Relaxed surfaces of Li5AlTe4 (P21/m)

Miller indices refer to the conventional cell with roughly a = 7.8 Å, b = 8.9 Å, c = 7.1 Å, beta = 90.3°. A slab's termination, or an adsorbate's site, needn't be the most stable one. Unless it was free, the lattice is the bulk crystal's, which may come from another functional.

A (001) slab (4 Al, 20 Li and 16 Te atoms), relaxed in r2SCAN:
40
Lattice="7.8244 0 0 0 8.9371 0 0 0 28.5626" pbc="T T F"
Li 4.042 6.737 7.937
Li 7.774 4.4 8.098
Te 2.565 4.601 8.815
Te 2.616 8.834 8.801
Te 6.655 6.7 8.907
Te 6.484 2.224 8.98
Li 1.321 2.144 9.713
Li 5.197 4.468 9.834
Al 1.359 6.777 9.761
Li 5.219 8.918 9.775
Al 6.552 2.267 11.597
Li 2.676 0.1 11.653
Li 2.614 4.384 11.687
Li 6.515 6.688 11.763
Te 1.362 6.723 12.397
Te 5.309 0.149 12.577
Te 1.155 2.238 12.568
Te 5.261 4.345 12.613
Li 3.604 6.689 14.244
Li 0.059 8.927 14.239
Li 4.334 2.22 14.318
Li 0.056 4.458 14.323
Te 2.678 8.814 15.95
Te 2.63 4.617 15.986
Te 6.784 6.707 15.995
Te 6.577 2.255 16.165
Li 1.424 2.22 16.799
Li 5.263 4.569 16.91
Li 5.325 8.852 16.875
Al 1.387 6.736 16.966
Li 2.742 -0.001 18.728
Al 6.58 2.308 18.801
Li 2.72 4.45 18.787
Li 6.618 6.612 18.85
Te 1.455 6.693 19.583
Te 5.373 0.133 19.748
Te 1.284 2.232 19.656
Te 5.322 4.366 19.761
Li 0.164 8.868 20.464
Li 3.897 2.268 20.625

A (001) slab (4 Al, 20 Li and 16 Te atoms), relaxed in r2SCAN:
40
Lattice="7.8244 0 0 0 8.9371 0 0 0 26.7662" pbc="T T F"
Li 2.536 0.057 7.173
Li 2.536 4.412 7.173
Li 6.594 6.703 7.528
Al 6.501 2.234 7.786
Te 1.398 6.703 7.819
Te 5.172 0.099 7.905
Te 5.172 4.37 7.905
Te 1.181 2.234 8.054
Li 0.421 4.784 9.736
Li 0.421 8.621 9.736
Li 3.355 6.703 9.755
Li 4.134 2.234 9.874
Te 6.867 6.703 11.55
Te 6.515 2.234 11.597
Te 2.687 4.575 11.565
Te 2.687 8.831 11.565
Li 1.328 2.234 12.351
Li 5.338 4.582 12.37
Li 5.338 8.824 12.37
Al 1.46 6.703 12.546
Al 6.536 2.234 14.22
Li 2.658 0.113 14.396
Li 2.658 4.355 14.396
Li 6.668 6.703 14.415
Te 5.309 0.106 15.201
Te 1.129 2.234 15.216
Te 5.309 4.363 15.201
Te 1.481 6.703 15.169
Li 3.862 6.703 16.892
Li 7.575 0.316 17.03
Li 4.641 2.234 17.011
Li 7.575 4.153 17.03
Te 6.815 6.703 18.712
Te 6.598 2.234 18.948
Te 2.824 4.567 18.861
Te 2.824 8.839 18.861
Al 1.495 6.703 18.98
Li 1.402 2.234 19.238
Li 5.46 4.525 19.593
Li 5.46 8.88 19.593

A (101) slab (4 Al, 20 Li and 16 Te atoms), relaxed in r2SCAN:
40
Lattice="8.9371 0 0 0 10.5561 0 0 0 24.8574" pbc="T T F"
Li 8.884 3.567 7.519
Li 4.56 3.725 7.544
Te 6.706 2.019 7.638
Te 2.275 2.301 7.562
Li 4.414 0.647 7.76
Te 0.122 5.524 9.394
Te 4.35 5.611 9.464
Al 2.27 4.018 9.581
Li 6.684 4.066 9.693
Li 2.135 0.75 9.879
Al 6.763 0.787 9.96
Li 2.157 7.358 10.07
Te 4.615 9.762 10.059
Li 6.797 7.703 10.201
Te 8.813 9.734 10.193
Te 6.701 2.532 11.946
Te 2.226 2.756 11.893
Li 4.391 1.081 12.167
Li 0.052 1.069 12.263
Li 4.454 4.829 12.447
Li 8.923 4.769 12.411
Li 4.52 8.529 12.595
Li 8.859 8.517 12.691
Te 2.232 7.066 12.911
Te 6.695 6.842 12.965
Li 2.329 1.895 14.656
Te 4.344 10.42 14.664
Li 6.626 2.24 14.787
Te 0.146 10.392 14.799
Al 2.295 8.811 14.898
Li 6.603 8.848 14.978
Li 2.216 5.532 15.164
Al 6.739 5.58 15.276
Te 8.819 3.987 15.393
Te 4.591 4.074 15.464
Li 8.883 8.951 17.098
Te 2.237 7.578 17.219
Li 0.091 5.873 17.313
Li 4.415 6.031 17.339
Te 6.744 7.297 17.296

A (100) slab (4 Al, 20 Li and 16 Te atoms), relaxed in r2SCAN:
40
Lattice="7.1489 0 0 0 8.9371 0 0 0 29.2219" pbc="T T F"
Li 7.003 6.703 7.5
Te 5.474 4.57 8.076
Te 5.474 8.835 8.076
Li 2.789 0.098 8.332
Li 2.789 4.371 8.332
Te 1.914 6.703 9.314
Al 4.581 6.703 9.326
Li 4.749 2.234 9.402
Te 1.794 2.234 9.614
Li 7.042 0.048 10.653
Li 7.042 4.42 10.653
Te 5.467 6.703 11.797
Al 2.759 2.234 12.042
Li 2.617 6.703 11.99
Te 5.396 2.234 12.073
Te 1.799 0.117 13.272
Te 1.799 4.352 13.272
Li 4.62 4.572 13.323
Li 4.62 8.833 13.323
Li 0.118 2.234 14.28
Li 0.07 6.703 14.942
Li 2.717 0.104 15.899
Li 2.717 4.365 15.899
Te 5.538 4.585 15.95
Te 5.538 8.82 15.95
Te 1.941 6.703 17.149
Li 4.72 2.234 17.232
Al 4.578 6.703 17.18
Te 1.87 2.234 17.425
Li 0.295 4.517 18.569
Li 0.295 8.889 18.569
Te 5.543 6.703 19.608
Li 2.588 6.703 19.82
Al 2.755 2.234 19.896
Te 5.423 2.234 19.908
Li 4.548 4.566 20.89
Li 4.548 8.839 20.89
Te 1.863 0.102 21.146
Te 1.863 4.367 21.146
Li 0.334 2.234 21.722

A (110) slab (8 Al, 40 Li and 32 Te atoms), relaxed in r2SCAN:
80
Lattice="11.8783 0 0 -0.0754 14.2975 0 0 0 26.0338" pbc="T T F"
Te 6.08 5.308 7.632
Te 6.066 12.357 7.67
Li 5.796 9.521 7.772
Li 8.187 14.008 7.833
Li 5.755 2.609 7.91
Te 3.165 1.657 8.175
Li 3.561 4.435 8.166
Te 3.129 8.762 8.159
Li 3.53 11.487 8.162
Te 10.232 5.41 9.046
Li 10.269 9.781 9.122
Te 10.107 12.514 9.062
Li 10.379 2.752 9.216
Li 0.895 7.042 9.156
Li 1.013 14.268 9.185
Al 7.763 4.583 9.439
Te 7.836 1.858 9.499
Te 7.753 8.91 9.539
Al 7.655 11.525 9.592
Li 5.082 6.953 9.874
Li 4.921 14.115 9.936
Al 2.544 2.591 10.532
Te 2.534 5.239 10.543
Al 2.522 9.696 10.511
Te 2.519 12.359 10.518
Te 0.123 1.685 11.126
Te 0.078 8.867 11.093
Li 11.803 4.539 11.181
Li 9.239 7.007 11.164
Li 11.793 11.691 11.172
Li 9.145 14.174 11.227
Te 6.981 5.356 11.857
Te 6.894 12.529 11.9
Li 6.852 2.536 12.037
Li 6.807 9.662 12.039
Te 4.221 1.654 12.306
Te 4.172 8.79 12.325
Li 4.396 4.5 12.419
Li 4.325 11.621 12.455
Li 1.756 7.06 12.986
Li 1.714 14.28 13.048
Li 11.028 2.542 13.615
Li 11.024 9.719 13.579
Te 11.203 5.388 13.728
Te 11.177 12.549 13.709
Li 8.572 4.507 13.997
Li 8.542 11.678 13.995
Te 8.455 8.811 14.134
Te 8.444 1.686 14.177
Li 6.204 7.166 14.807
Li 6.185 0.036 14.87
Li 3.621 2.503 14.853
Te 3.423 5.357 14.908
Li 3.556 9.649 14.862
Te 3.392 12.473 14.94
Te 1.012 1.803 15.491
Al 1.002 4.451 15.502
Te 0.952 8.981 15.516
Al 0.949 11.644 15.523
Li 10.428 7.225 16.097
Li 10.343 0.089 16.16
Al 7.694 9.815 16.442
Te 7.588 5.184 16.535
Te 7.596 12.43 16.494
Al 7.661 2.46 16.595
Li 5.045 4.29 16.818
Li 2.457 7.072 16.849
Li 2.651 0.001 16.878
Li 5.08 11.559 16.912
Te 5.192 1.632 16.987
Te 5.242 8.826 16.971
Li 11.863 2.607 17.868
Te 0.381 5.385 17.859
Li 11.819 9.853 17.872
Te 0.342 12.578 17.875
Li 9.669 4.434 18.124
Li 7.162 7.332 18.2
Li 9.553 11.819 18.262
Te 9.345 1.734 18.402
Te 9.283 8.983 18.364
